Relaxed structures from a DFT study of F on O's site next to N on O's site in Al2O3 (R-3c)

They can include metastable forms and reference structures, such as a clean host or a free molecule. Learned potentials proposed many of the starting structures, and made any amorphous part.

A periodic cell (Al76FNO112, charge +1, net moment 1 μB), relaxed in DD-r2SCAN (32.2% exact exchange):
190
Lattice="4.7188 10.8976 -4.2966 7.0782 -9.5354 -4.2966 -11.797 -1.3622 -4.2966" pbc="T T T"
O -0.723 -1.473 -11.817
O 1.633 0.113 -11.819
O -0.917 1.36 -11.806
Al -0.002 -0.004 -10.977
Al 0.003 -2.723 -10.501
Al -2.362 1.363 -10.495
Al 2.361 1.36 -10.503
O -3.8 -4.094 -9.673
O 0.917 -4.084 -9.665
O -1.638 -2.826 -9.666
O 3.088 -2.84 -9.669
O -4 -1.254 -9.669
O 0.723 -1.252 -9.671
O 5.448 -1.258 -9.671
O -1.445 0.002 -9.665
O 3.275 -0.005 -9.676
O 5.443 1.247 -9.68
O -3.999 1.252 -9.666
O 0.728 1.254 -9.66
O -1.634 2.834 -9.66
O 3.083 2.833 -9.668
O -3.8 4.089 -9.663
O 0.918 4.082 -9.654
O -1.632 5.336 -9.661
O -1.621 -5.304 -9.645
Al 4.722 2.718 -8.851
Al -4.724 -5.445 -8.824
Al 0.018 -5.439 -8.814
Al -2.364 -1.357 -8.831
Al 2.362 -1.369 -8.843
Al 7.082 -1.367 -8.835
Al -4.713 2.727 -8.832
Al -0.001 2.72 -8.826
Al -2.358 6.81 -8.829
Al 2.364 -4.089 -8.356
Al -4.722 0.007 -8.358
Al -0.005 -0.006 -8.359
Al 4.728 -0.013 -8.37
Al 9.439 0 -8.358
Al 2.369 4.087 -8.351
Al -4.717 8.172 -8.353
Al -4.722 -8.177 -8.313
Al -2.359 -4.075 -8.341
Al -2.352 4.086 -8.348
O -0.919 -9.532 -7.53
O -3.083 -8.281 -7.516
O -5.439 -6.7 -7.512
O -0.727 -6.701 -7.525
O -3.273 -5.453 -7.521
O 1.446 -5.45 -7.519
O -5.442 -4.197 -7.52
O -0.723 -4.195 -7.511
O 4.001 -4.2 -7.519
O -3.09 -2.611 -7.52
O 1.635 -2.624 -7.52
O 6.36 -2.622 -7.517
O -5.646 -1.354 -7.523
O -0.918 -1.362 -7.519
O 3.807 -1.373 -7.529
O 8.526 -1.368 -7.524
O -3.086 -0.107 -7.521
O 1.634 -0.133 -7.531
O 6.359 -0.118 -7.523
O -5.455 1.477 -7.524
O -0.711 1.472 -7.514
O 4.007 1.462 -7.543
O 8.714 1.469 -7.517
O -3.273 2.724 -7.518
O 1.485 2.717 -7.476
O 6.169 2.723 -7.526
O -5.44 3.977 -7.512
O -0.704 3.969 -7.507
O 4.008 3.988 -7.527
O 8.711 3.975 -7.512
O -7.803 5.556 -7.514
O -3.076 5.557 -7.514
O 1.643 5.557 -7.509
O -5.632 6.811 -7.517
O -0.909 6.809 -7.516
O -3.081 8.062 -7.522
Al -7.081 -6.811 -6.675
Al -2.357 -6.81 -6.675
Al 2.353 -6.817 -6.684
Al -4.726 -2.722 -6.684
Al -0.007 -2.724 -6.682
Al 4.723 -2.724 -6.684
Al 9.441 -2.702 -6.675
Al 2.385 1.299 -6.728
Al -7.091 1.36 -6.693
Al -2.359 1.363 -6.685
Al 7.08 1.355 -6.686
Al -4.714 5.451 -6.68
Al 0.006 5.451 -6.681
Al 4.729 5.469 -6.69
Al -2.36 9.535 -6.693
Al 2.359 -9.538 -6.213
Al -4.717 -5.449 -6.198
Al 0 -5.446 -6.201
Al 4.688 -5.433 -6.201
Al -7.085 -1.37 -6.21
Al -2.368 -1.362 -6.21
Al 2.354 -1.403 -6.221
Al 7.079 -1.364 -6.209
Al -4.725 2.723 -6.207
Al 0.013 2.713 -6.197
Al 4.747 2.744 -6.246
Al -2.354 6.807 -6.207
Al 2.359 6.845 -6.226
Al 7.087 6.814 -6.203
Al -9.409 2.799 -6.118
O 3.077 -8.064 -5.372
O 0.912 -6.813 -5.376
O -1.638 -5.56 -5.371
O 3.071 -5.559 -5.368
O 7.803 -5.57 -5.383
O -8.711 -3.972 -5.37
O -3.996 -3.977 -5.37
O 0.722 -3.976 -5.368
O 5.443 -3.98 -5.369
O -6.167 -2.726 -5.375
O -1.45 -2.721 -5.373
O 3.277 -2.737 -5.372
O -8.721 -1.466 -5.378
O -4.005 -1.471 -5.376
O 0.72 -1.477 -5.373
O 5.446 -1.479 -5.374
O -6.376 0.115 -5.385
O -1.647 0.109 -5.37
O 3.089 0.064 -5.397
O 0.906 1.335 -5.361
O -8.559 1.367 -5.395
O -3.812 1.363 -5.373
O 5.629 1.365 -5.382
O -6.373 2.616 -5.377
O -1.632 2.61 -5.367
O -3.997 4.192 -5.368
O 5.446 4.215 -5.368
O -1.437 5.438 -5.365
O 3.3 5.521 -5.377
O 0.734 6.689 -5.362
O 5.456 6.714 -5.367
O 3.085 8.298 -5.374
O 0.913 9.533 -5.374
O 5.604 -6.799 -5.344
N 3.08 2.655 -5.307
O 0.74 4.181 -5.332
Al 2.402 4.228 -4.572
Al 4.702 -8.18 -4.52
Al -2.358 -4.085 -4.541
Al 2.355 -4.087 -4.528
Al -9.448 -0.004 -4.532
Al -4.73 -0.001 -4.542
Al -0.026 -0.019 -4.535
Al 4.735 -0.008 -4.548
Al -2.364 4.077 -4.536
Al 4.72 8.18 -4.534
Al 2.359 -6.808 -4.06
Al -4.721 -2.724 -4.062
Al 0.002 -2.725 -4.063
Al 4.716 -2.727 -4.057
Al 2.355 1.253 -4.144
Al -7.08 1.365 -4.061
Al -2.373 1.361 -4.062
Al -0.016 5.44 -4.05
Al 4.745 5.467 -4.057
O 3.959 1.269 -3.258
O 1.64 -5.335 -3.222
O -0.913 -4.077 -3.23
O 3.807 -4.086 -3.218
O -3.084 -2.83 -3.224
O 1.637 -2.832 -3.223
O -5.446 -1.251 -3.233
O -0.727 -1.249 -3.224
O 3.992 -1.246 -3.228
O -3.279 0.001 -3.225
O 1.438 -0.005 -3.223
O -5.447 1.251 -3.231
O -0.734 1.255 -3.213
F 1.544 2.729 -3.17
O -3.085 2.834 -3.218
O -0.911 4.07 -3.209
O 3.756 4.09 -3.209
O 1.635 5.292 -3.202
Al -2.365 -1.353 -2.387
Al 2.358 -1.368 -2.381
Al -0.117 2.706 -2.3
Al -0.007 -0.011 -1.906
O 0.915 -1.359 -1.074
O -1.641 -0.103 -1.073
O 0.703 1.477 -1.073

A periodic cell (Al76FNO112), relaxed in DD-r2SCAN (32.2% exact exchange):
190
Lattice="4.7188 10.8976 -4.2966 7.0782 -9.5354 -4.2966 -11.797 -1.3622 -4.2966" pbc="T T T"
O -0.721 -1.468 -11.815
O 1.639 0.108 -11.81
O -0.915 1.367 -11.821
Al 0 0 -10.975
Al 0.004 -2.723 -10.496
Al -2.363 1.363 -10.507
Al 2.359 1.359 -10.496
O -1.633 -5.337 -9.668
O -3.797 -4.089 -9.666
O 0.907 -4.08 -9.662
O -1.635 -2.831 -9.665
O 3.075 -2.829 -9.685
O -3.995 -1.253 -9.668
O 5.445 -1.255 -9.665
O 0.721 -1.246 -9.665
O -1.447 0.005 -9.667
O 3.273 0 -9.667
O 5.441 1.249 -9.667
O -4 1.252 -9.671
O 0.719 1.256 -9.665
O -1.639 2.834 -9.668
O 3.077 2.832 -9.664
O -3.807 4.085 -9.668
O 0.913 4.088 -9.665
O -1.638 5.338 -9.664
Al -4.709 -5.45 -8.821
Al 0.011 -5.443 -8.831
Al -2.359 -1.36 -8.83
Al 2.36 -1.368 -8.829
Al 7.082 -1.334 -8.829
Al -4.725 2.725 -8.839
Al -0.003 2.726 -8.829
Al 4.713 2.72 -8.831
Al -2.359 6.811 -8.828
Al -2.355 -4.085 -8.353
Al -4.72 -0.004 -8.359
Al 0 0.003 -8.35
Al 4.713 0 -8.352
Al 9.445 0.009 -8.354
Al -2.367 4.085 -8.357
Al 2.36 4.085 -8.356
Al -4.717 8.167 -8.35
Al -4.717 -8.166 -8.324
Al 2.397 -4.083 -8.301
O -0.912 -9.536 -7.517
O -3.081 -8.286 -7.513
O -5.437 -6.704 -7.506
O -0.73 -6.705 -7.521
O -3.271 -5.451 -7.52
O 1.431 -5.465 -7.518
N 4.063 -4.253 -7.529
O -5.438 -4.197 -7.513
O -0.725 -4.195 -7.515
O -3.081 -2.613 -7.518
O 1.628 -2.601 -7.514
O 6.397 -2.613 -7.526
O -5.63 -1.365 -7.521
O -0.917 -1.356 -7.515
O 8.535 -1.352 -7.52
O 3.802 -1.346 -7.515
O -3.084 -0.108 -7.518
O 1.632 -0.103 -7.517
O 6.357 -0.109 -7.522
O -5.448 1.467 -7.524
O -0.727 1.478 -7.509
O 3.993 1.474 -7.518
O 8.716 1.477 -7.521
O -3.275 2.718 -7.527
O 1.443 2.728 -7.514
O 6.161 2.72 -7.516
O -5.453 3.972 -7.535
O -0.724 3.974 -7.525
O 3.991 3.975 -7.517
O 8.716 3.978 -7.524
O -7.804 5.561 -7.52
O -3.081 5.556 -7.514
O 1.639 5.561 -7.525
O -5.637 6.809 -7.52
O -0.912 6.814 -7.525
O -3.079 8.063 -7.52
Al -7.082 -6.808 -6.68
Al -2.358 -6.811 -6.68
Al 2.355 -6.82 -6.688
Al 4.72 -2.758 -6.73
Al -4.717 -2.725 -6.685
Al 0 -2.721 -6.683
Al 9.442 -2.717 -6.679
Al -7.084 1.354 -6.682
Al -2.366 1.366 -6.68
Al 2.355 1.361 -6.683
Al 7.079 1.36 -6.683
Al -4.733 5.445 -6.672
Al 0 5.449 -6.718
Al 4.715 5.446 -6.681
Al -2.359 9.532 -6.681
Al 2.357 -9.534 -6.21
Al 0.001 -5.453 -6.209
Al -4.721 -5.446 -6.203
Al 4.603 -5.405 -6.161
Al -7.075 -1.367 -6.209
Al -2.359 -1.356 -6.207
Al 2.369 -1.37 -6.205
Al 7.08 -1.368 -6.205
Al -9.425 2.729 -6.204
Al -4.74 2.708 -6.23
Al -0.003 2.733 -6.201
Al 4.717 2.719 -6.208
Al -2.361 6.807 -6.199
Al 2.372 6.82 -6.218
Al 7.074 6.809 -6.202
O 3.078 -8.066 -5.37
O 0.9 -6.823 -5.37
O 5.638 -6.78 -5.402
O -1.637 -5.56 -5.371
O 7.812 -5.572 -5.368
O -8.714 -3.98 -5.368
O -3.993 -3.975 -5.371
O 0.717 -3.975 -5.368
O -6.162 -2.725 -5.37
O -1.447 -2.718 -5.369
O -8.712 -1.477 -5.368
O -3.995 -1.47 -5.372
O 0.724 -1.469 -5.366
O 5.446 -1.482 -5.379
O -6.355 0.107 -5.372
O -1.633 0.124 -5.367
O 3.081 0.111 -5.367
O -8.528 1.355 -5.37
O -3.805 1.364 -5.377
O 0.913 1.369 -5.365
O 5.632 1.357 -5.372
O -6.366 2.607 -5.377
O 3.083 2.611 -5.368
O -4.047 4.175 -5.426
O 0.737 4.208 -5.369
O 5.434 4.192 -5.373
O -1.405 5.433 -5.386
O 3.27 5.451 -5.372
O 0.736 6.729 -5.391
O 5.436 6.7 -5.369
O 3.087 8.291 -5.374
O 0.918 9.545 -5.373
O 3.031 -5.58 -5.325
O 5.471 -3.997 -5.344
O 3.271 -2.721 -5.346
O -1.634 2.652 -5.34
Al -2.475 4.124 -4.584
Al 4.717 -8.161 -4.545
Al -2.358 -4.085 -4.541
Al 2.346 -4.076 -4.521
Al -9.426 -0.009 -4.521
Al -4.717 0.002 -4.537
Al 0.007 0.002 -4.535
Al 4.722 -0.012 -4.539
Al 2.37 4.081 -4.533
Al 4.719 8.17 -4.528
Al -4.718 -2.72 -4.062
Al -0.002 -2.721 -4.06
Al 4.724 -2.731 -4.074
Al -7.08 1.364 -4.06
Al -2.352 1.364 -4.052
Al 2.367 1.354 -4.061
Al 0.059 5.529 -4.138
Al 4.716 5.451 -4.061
Al 2.344 -6.813 -4.05
O 1.626 -5.339 -3.209
O -0.915 -4.085 -3.223
O 3.803 -4.089 -3.219
O -3.079 -2.831 -3.227
O 1.63 -2.834 -3.214
O -5.441 -1.253 -3.221
O 4.003 -1.255 -3.221
O -0.724 -1.248 -3.221
O -3.271 -0.004 -3.227
O 1.449 -0.003 -3.217
O -5.442 1.248 -3.227
O 3.998 1.247 -3.222
O -0.707 1.26 -3.214
O -3.057 2.795 -3.205
O 1.643 2.824 -3.211
F -0.708 4.056 -3.233
O 3.801 4.084 -3.223
O 1.638 5.343 -3.229
Al -2.364 -1.36 -2.388
Al 2.369 -1.367 -2.384
Al 0.064 2.644 -2.309
Al 0.002 -0.03 -1.908
O 0.917 -1.369 -1.07
O -1.634 -0.102 -1.076
O 0.724 1.448 -1.052

A periodic cell (Al76FNO112, charge +2), relaxed in r2SCAN:
190
Lattice="4.7594 10.9914 -4.332 7.1392 -9.6175 -4.332 -11.8986 -1.3739 -4.332" pbc="T T T"
O -0.735 -1.506 -11.917
O 1.646 0.104 -11.905
O -0.927 1.364 -11.898
Al -0.003 -0.02 -11.077
Al 0.007 -2.765 -10.596
Al -2.375 1.372 -10.583
Al 2.378 1.372 -10.578
O -1.625 -5.422 -9.808
O -3.829 -4.141 -9.752
O 0.922 -4.134 -9.753
O -1.649 -2.883 -9.756
O 0.724 -1.274 -9.759
O 3.108 -2.868 -9.745
O -4.029 -1.269 -9.746
O 5.482 -1.262 -9.735
O -1.458 -0.009 -9.748
O 3.294 0.007 -9.717
O -4.02 1.255 -9.747
O 0.734 1.261 -9.729
O 5.472 1.265 -9.721
O -1.644 2.855 -9.74
O 3.109 2.859 -9.727
O -3.82 4.127 -9.746
O 0.93 4.118 -9.734
O -1.64 5.383 -9.737
Al -4.771 -5.498 -8.896
Al 0.007 -5.507 -8.912
Al -2.379 -1.389 -8.909
Al 2.371 -1.396 -8.921
Al 7.137 -1.365 -8.907
Al -4.719 2.747 -8.907
Al -0.003 2.748 -8.911
Al 4.758 2.76 -8.903
Al -2.377 6.865 -8.899
Al -4.766 -8.257 -8.369
Al -2.388 -4.119 -8.415
Al 2.374 -4.131 -8.424
Al -4.736 -0.005 -8.415
Al -0.029 -0.016 -8.447
Al 4.759 0.004 -8.407
Al 9.516 -0.004 -8.428
Al -2.366 4.128 -8.418
Al 2.385 4.138 -8.42
Al -4.759 8.232 -8.413
O -0.931 -9.623 -7.57
O -3.111 -8.36 -7.568
O -5.485 -6.761 -7.572
O -0.736 -6.768 -7.593
O -3.294 -5.509 -7.594
O 1.451 -5.509 -7.592
O -5.482 -4.238 -7.58
O -0.737 -4.246 -7.598
O 4.026 -4.23 -7.579
O -3.109 -2.638 -7.588
O 1.65 -2.648 -7.584
O 6.394 -2.627 -7.573
O -5.673 -1.378 -7.579
O -0.923 -1.383 -7.594
O 3.825 -1.359 -7.562
O 8.593 -1.385 -7.586
O 1.615 -0.162 -7.599
O -3.091 -0.111 -7.58
O 6.406 -0.107 -7.571
O -5.46 1.469 -7.578
O -0.695 1.486 -7.565
O 8.791 1.478 -7.581
O -3.284 2.749 -7.581
O 6.22 2.748 -7.58
O -5.48 4 -7.588
O -0.705 4.01 -7.573
O 8.785 4.007 -7.574
O -7.872 5.562 -7.604
O -3.1 5.605 -7.574
O 1.651 5.621 -7.581
O -5.686 6.856 -7.583
O -0.921 6.879 -7.574
O -3.113 8.13 -7.568
O 4.005 1.526 -7.503
O 1.509 2.758 -7.524
O 4.02 4.016 -7.526
Al 2.319 1.269 -6.862
Al -0.007 -2.754 -6.757
Al -0.003 5.519 -6.752
Al 4.774 5.551 -6.79
Al -7.139 -6.872 -6.734
Al -2.376 -6.873 -6.734
Al 2.371 -6.877 -6.742
Al -4.752 -2.751 -6.74
Al 4.75 -2.74 -6.729
Al 9.523 -2.738 -6.737
Al -7.095 1.299 -6.723
Al -2.367 1.378 -6.741
Al 7.155 1.365 -6.737
Al -4.755 5.488 -6.741
Al -2.384 9.613 -6.73
Al 0.002 -5.492 -6.263
Al -2.377 -1.363 -6.26
Al 2.379 -1.399 -6.258
Al 7.141 -1.379 -6.252
Al -4.758 2.738 -6.265
Al 0.007 2.762 -6.256
Al 4.858 2.801 -6.25
Al -2.385 6.873 -6.252
Al 2.37 6.948 -6.313
Al 7.162 6.874 -6.262
Al 2.366 -9.617 -6.249
Al -4.757 -5.496 -6.247
Al 4.718 -5.474 -6.25
Al -7.143 -1.408 -6.237
Al -9.547 2.74 -6.185
O -6.443 2.623 -5.459
O 5.556 4.285 -5.459
O 3.329 5.618 -5.485
O 3.094 -8.13 -5.412
O 0.909 -6.864 -5.407
O 5.635 -6.86 -5.386
O -1.645 -5.609 -5.415
O 3.09 -5.601 -5.419
O 7.845 -5.631 -5.424
O -8.783 -4.012 -5.412
O -4.023 -4.009 -5.42
O 0.729 -3.995 -5.434
O 5.483 -4.01 -5.412
O -6.213 -2.757 -5.409
O -1.451 -2.732 -5.433
O 3.303 -2.739 -5.411
O -8.797 -1.497 -5.403
O -4.029 -1.48 -5.416
O 0.742 -1.455 -5.416
O 5.492 -1.486 -5.411
O -6.418 0.096 -5.403
O -1.628 0.126 -5.419
O 3.131 0.193 -5.433
O -8.635 1.352 -5.43
O -3.834 1.375 -5.414
O 1.031 1.448 -5.389
O 5.683 1.393 -5.398
O -1.636 2.64 -5.412
O -4.037 4.223 -5.417
O 0.725 4.237 -5.395
O -1.462 5.492 -5.406
O 0.736 6.753 -5.409
O 5.509 6.783 -5.436
O 3.109 8.382 -5.429
O 0.916 9.622 -5.414
O 3.346 2.981 -4.813
Al 2.313 4.474 -4.651
Al 4.734 -8.253 -4.558
Al -2.37 -4.107 -4.603
Al 2.371 -4.114 -4.576
Al -9.536 -0.022 -4.557
Al -4.758 -0.001 -4.568
Al 0.005 0.014 -4.562
Al 4.798 -0.01 -4.561
Al -2.399 4.109 -4.575
Al 4.757 8.248 -4.583
Al 4.831 5.511 -4.168
Al 2.383 -6.861 -4.094
Al 4.762 -2.755 -4.08
Al -4.763 -2.738 -4.092
Al 0.007 -2.723 -4.108
Al 2.428 1.294 -4.076
Al -7.151 1.36 -4.078
Al -2.391 1.375 -4.097
Al -0.084 5.513 -4.074
N 3.794 3.895 -3.503
O 1.656 -5.368 -3.27
O -0.92 -4.09 -3.289
O -3.109 -2.835 -3.26
O 1.654 -2.85 -3.259
O 4.028 -1.273 -3.253
O -0.724 -1.244 -3.253
O -3.308 0.011 -3.251
O -0.733 1.27 -3.251
O 3.842 -4.124 -3.248
O -5.494 -1.258 -3.239
O 1.463 0.008 -3.24
O 4.03 1.201 -3.206
O -5.501 1.263 -3.25
F 1.516 2.73 -3.156
O -3.114 2.86 -3.248
O -0.931 4.109 -3.234
O 1.603 5.357 -3.231
Al 2.382 -1.387 -2.395
Al -2.382 -1.343 -2.413
Al -0.153 2.721 -2.308
Al -0.006 -0.016 -1.909
O 0.923 -1.375 -1.082
O -1.658 -0.099 -1.083
O 0.697 1.481 -1.066

A periodic cell (Al76FNO112, charge +1, net moment 1 μB), relaxed in r2SCAN:
190
Lattice="4.7594 10.9914 -4.332 7.1392 -9.6175 -4.332 -11.8986 -1.3739 -4.332" pbc="T T T"
O -0.73 -1.486 -11.914
O 1.647 0.114 -11.916
O -0.926 1.372 -11.903
Al -0.002 -0.004 -11.069
Al 0.003 -2.746 -10.585
Al -2.383 1.374 -10.579
Al 2.381 1.372 -10.587
O -3.832 -4.13 -9.753
O 5.495 -1.269 -9.751
O 3.304 -0.005 -9.757
O 5.49 1.257 -9.759
O -1.635 -5.351 -9.725
O 0.925 -4.119 -9.744
O -1.652 -2.851 -9.746
O 3.114 -2.865 -9.748
O -4.034 -1.264 -9.748
O 0.729 -1.263 -9.75
O -1.457 0.002 -9.744
O -4.034 1.262 -9.746
O 0.735 1.265 -9.739
O -1.65 2.859 -9.74
O 3.109 2.858 -9.747
O -3.834 4.125 -9.742
O 0.925 4.116 -9.733
O -1.646 5.382 -9.74
Al -4.765 -5.492 -8.899
Al 0.018 -5.486 -8.889
Al -2.384 -1.369 -8.906
Al 2.383 -1.38 -8.917
Al 7.143 -1.379 -8.91
Al -0.003 2.744 -8.902
Al 4.763 2.741 -8.924
Al -4.754 2.751 -8.907
Al -2.379 6.868 -8.904
Al -4.763 -8.248 -8.378
Al -2.379 -4.11 -8.408
Al 2.384 -4.124 -8.422
Al -4.762 0.007 -8.425
Al -0.004 -0.006 -8.425
Al 4.769 -0.014 -8.437
Al 9.52 0 -8.425
Al -2.373 4.121 -8.415
Al 2.389 4.123 -8.417
Al -4.758 8.242 -8.419
O -0.927 -9.613 -7.592
O -3.11 -8.353 -7.578
O -5.486 -6.758 -7.574
O -0.734 -6.759 -7.587
O -3.302 -5.5 -7.583
O 1.458 -5.497 -7.581
O -5.489 -4.233 -7.582
O -0.729 -4.231 -7.573
O 4.035 -4.236 -7.58
O -3.116 -2.633 -7.582
O 1.649 -2.646 -7.582
O 6.416 -2.645 -7.579
O -5.694 -1.366 -7.584
O -0.926 -1.374 -7.581
O 3.84 -1.385 -7.591
O 8.6 -1.381 -7.586
O -3.112 -0.108 -7.583
O 1.649 -0.132 -7.592
O 6.414 -0.119 -7.585
O -5.502 1.49 -7.586
O -0.717 1.485 -7.576
O 4.042 1.474 -7.606
O 8.789 1.482 -7.579
O -3.301 2.747 -7.579
O 6.221 2.747 -7.587
O -5.487 4.011 -7.573
O -0.711 4.003 -7.57
O 4.042 4.023 -7.588
O 8.786 4.009 -7.574
O -7.87 5.604 -7.576
O -3.103 5.605 -7.576
O 1.657 5.605 -7.571
O -5.681 6.87 -7.579
O -0.917 6.868 -7.577
O -3.107 8.131 -7.584
O 1.499 2.741 -7.535
Al 2.409 1.313 -6.783
Al -7.152 1.372 -6.75
Al -2.381 9.617 -6.75
Al -7.142 -6.87 -6.732
Al -2.377 -6.869 -6.732
Al 2.373 -6.876 -6.74
Al -4.766 -2.746 -6.741
Al -0.007 -2.748 -6.739
Al 4.765 -2.748 -6.741
Al 9.522 -2.726 -6.733
Al -2.379 1.375 -6.742
Al 7.139 1.368 -6.743
Al -4.754 5.499 -6.736
Al 0.006 5.498 -6.738
Al 4.769 5.516 -6.747
Al 2.379 -9.621 -6.262
Al 4.728 -5.479 -6.25
Al -7.144 -1.383 -6.257
Al -2.388 -1.373 -6.259
Al 2.374 -1.414 -6.27
Al 7.141 -1.376 -6.259
Al -4.766 2.746 -6.255
Al 4.782 2.767 -6.291
Al -2.374 6.866 -6.256
Al 2.38 6.903 -6.275
Al 7.148 6.874 -6.252
Al -4.758 -5.496 -6.247
Al 0 -5.493 -6.249
Al 0.013 2.737 -6.246
Al -9.491 2.824 -6.167
O 3.103 -8.134 -5.416
O 0.92 -6.872 -5.42
O 5.652 -6.857 -5.387
O -1.652 -5.607 -5.415
O 3.097 -5.607 -5.411
O 7.87 -5.617 -5.427
O -8.787 -4.005 -5.414
O -4.03 -4.011 -5.414
O 0.728 -4.01 -5.412
O 5.489 -4.014 -5.413
O -6.22 -2.75 -5.418
O 3.305 -2.761 -5.416
O -1.463 -2.744 -5.418
O -8.795 -1.478 -5.423
O -4.039 -1.484 -5.421
O 0.726 -1.49 -5.417
O 5.493 -1.493 -5.418
O -6.431 0.116 -5.43
O -1.661 0.11 -5.414
O 3.117 0.063 -5.441
O 0.912 1.347 -5.406
O -8.633 1.379 -5.441
O -3.845 1.375 -5.417
O 5.677 1.375 -5.426
O -6.428 2.638 -5.422
O -1.646 2.632 -5.412
O -4.032 4.229 -5.412
O 0.745 4.217 -5.376
O 5.492 4.251 -5.412
O -1.449 5.485 -5.409
O 3.328 5.567 -5.423
O 0.74 6.746 -5.406
O 5.502 6.772 -5.411
O 3.112 8.369 -5.418
O 0.921 9.615 -5.418
N 3.105 2.673 -5.349
Al 4.742 -8.251 -4.559
Al -2.378 -4.12 -4.581
Al 2.375 -4.122 -4.568
Al -9.529 -0.003 -4.572
Al -4.77 -0.001 -4.581
Al -0.026 -0.019 -4.573
Al 4.776 -0.009 -4.588
Al -2.384 4.112 -4.575
Al 2.425 4.258 -4.618
Al 4.761 8.251 -4.574
Al 2.377 1.267 -4.181
Al 2.378 -6.867 -4.091
Al 4.757 -2.751 -4.088
Al -4.761 -2.748 -4.093
Al 0.002 -2.748 -4.094
Al -7.141 1.377 -4.092
Al -2.393 1.373 -4.094
Al -0.015 5.486 -4.081
Al 4.786 5.514 -4.089
O -0.921 -4.112 -3.257
O -3.111 -2.854 -3.25
O -5.493 -1.262 -3.259
O -0.733 -1.26 -3.251
O 4.027 -1.256 -3.253
O -3.308 0.001 -3.252
O 1.451 -0.003 -3.251
O -5.493 1.262 -3.258
O 3.994 1.28 -3.286
O 1.654 -5.381 -3.248
O 3.84 -4.121 -3.244
O 1.652 -2.857 -3.25
O -0.741 1.266 -3.238
F 1.555 2.752 -3.195
O -3.112 2.859 -3.245
O -0.919 4.105 -3.235
O 3.789 4.124 -3.237
O 1.651 5.336 -3.23
Al -2.386 -1.364 -2.409
Al 2.379 -1.379 -2.404
Al -0.121 2.729 -2.319
Al -0.007 -0.01 -1.92
O 0.923 -1.37 -1.083
O -1.655 -0.104 -1.081
O 0.708 1.49 -1.081
